Relaxed structures: Cs2Po5

Films of Cs2Po5 with (001) faces were cut to different thicknesses. Each has the bulk's composition, and bare surfaces. The in-plane lattice was held at the bulk's, and all atoms relaxed.

Cs2Po5 (C2/m), relaxed in PBEsol:
{"group": "C2/m", "cell": {"a": 12.048, "b": 9.64, "c": 6.121, "beta": 119.91}, "sites": [["Cs", "4i", 0.1824, 0.5, 0.3646], ["Po", "2a", 0, 0, 0], ["Po", "8j", 0.1017, 0.2387, 0.7894]]}

The (001) surface of Cs2Po5 (C2/m), 5.3 Å film, relaxed in r2SCAN:
7
Lattice="7.8844 0.0121 0 -1.7235 7.6937 0 0 0 16.8658" pbc="T T F"
Cs -0.181 6.46 6.62
Po 0.564 2.45 7.415
Po 3.895 6.616 7.415
Po 5.454 1.955 8.433
Po 2.459 1.448 9.451
Po 5.29 4.988 9.451
Cs 1.481 5.132 10.245

The (001) surface of Cs2Po5 (C2/m), 5.3 Å film, relaxed in PBEsol:
7
Lattice="7.7137 0.0005 0 -1.6973 7.5246 0 0 0 16.8658" pbc="T T F"
Cs -0.188 6.318 6.667
Po 0.56 2.409 7.402
Po 3.79 6.448 7.402
Po 5.333 1.904 8.433
Po 2.392 1.398 9.464
Po 5.179 4.884 9.464
Cs 1.443 5.014 10.199

The (001) surface of Cs2Po5 (C2/m), 10.6 Å film, relaxed in r2SCAN:
14
Lattice="7.8844 0.0121 0 -1.7235 7.6937 0 0 0 22.1679" pbc="T T F"
Cs -0.158 6.442 6.645
Po 0.578 2.482 7.393
Po 3.867 6.596 7.393
Po 5.545 1.882 8.283
Po 2.474 1.373 9.482
Po 5.366 4.99 9.482
Cs 1.493 5.122 10.435
Cs 6.985 0.731 11.733
Po 3.112 0.863 12.686
Po 6.004 4.48 12.686
Po 2.932 3.971 13.885
Po 0.015 3.36 14.775
Po 2.887 6.951 14.775
Cs -0.973 7.093 15.523

The (001) surface of Cs2Po5 (C2/m), 10.6 Å film, relaxed in PBEsol:
14
Lattice="7.7137 0.0005 0 -1.6973 7.5246 0 0 0 22.1679" pbc="T T F"
Cs -0.172 6.305 6.7
Po 0.598 2.455 7.423
Po 3.753 6.402 7.423
Po 5.425 1.831 8.319
Po 2.446 1.305 9.522
Po 5.282 4.851 9.522
Cs 1.476 4.988 10.447
Cs 6.81 0.723 11.721
Po 3.003 0.859 12.646
Po 5.839 4.406 12.646
Po 2.861 3.88 13.849
Po -0.026 3.255 14.745
Po 2.836 6.834 14.745
Cs -0.953 6.93 15.468

The (001) surface of Cs2Po5 (C2/m), 15.9 Å film, relaxed in r2SCAN:
21
Lattice="7.8844 0.0121 0 -1.7235 7.6937 0 0 0 27.47" pbc="T T F"
Cs -0.182 6.461 6.62
Po 0.553 2.492 7.35
Po 3.851 6.618 7.35
Po 5.523 1.9 8.259
Po 2.449 1.423 9.462
Po 5.312 5.003 9.462
Cs 1.453 5.154 10.352
Cs 6.985 0.731 11.723
Po 3.081 0.861 12.699
Po 5.999 4.511 12.699
Po 3.024 3.898 13.735
Po 0.049 3.286 14.771
Po 2.966 6.935 14.771
Cs -0.938 7.066 15.747
Cs 4.594 2.643 17.118
Po 0.736 2.794 18.008
Po 3.598 6.373 18.008
Po 0.525 5.896 19.211
Po 2.196 1.178 20.12
Po 5.495 5.304 20.12
Cs 6.229 1.335 20.85

The (001) surface of Cs2Po5 (C2/m), 15.9 Å film, relaxed in PBEsol:
21
Lattice="7.7137 0.0005 0 -1.6973 7.5246 0 0 0 27.47" pbc="T T F"
Cs -0.183 6.314 6.703
Po 0.588 2.454 7.412
Po 3.752 6.411 7.412
Po 5.419 1.835 8.326
Po 2.438 1.344 9.541
Po 5.242 4.852 9.541
Cs 1.451 5.007 10.381
Cs 6.815 0.719 11.737
Po 2.975 0.821 12.688
Po 5.87 4.442 12.688
Po 2.953 3.807 13.735
Po 0.035 3.172 14.782
Po 2.93 6.793 14.782
Cs -0.91 6.895 15.733
Cs 4.454 2.607 17.089
Po 0.663 2.763 17.929
Po 3.468 6.27 17.929
Po 0.486 5.779 19.144
Po 2.153 1.203 20.058
Po 5.317 5.16 20.058
Cs 6.088 1.3 20.767
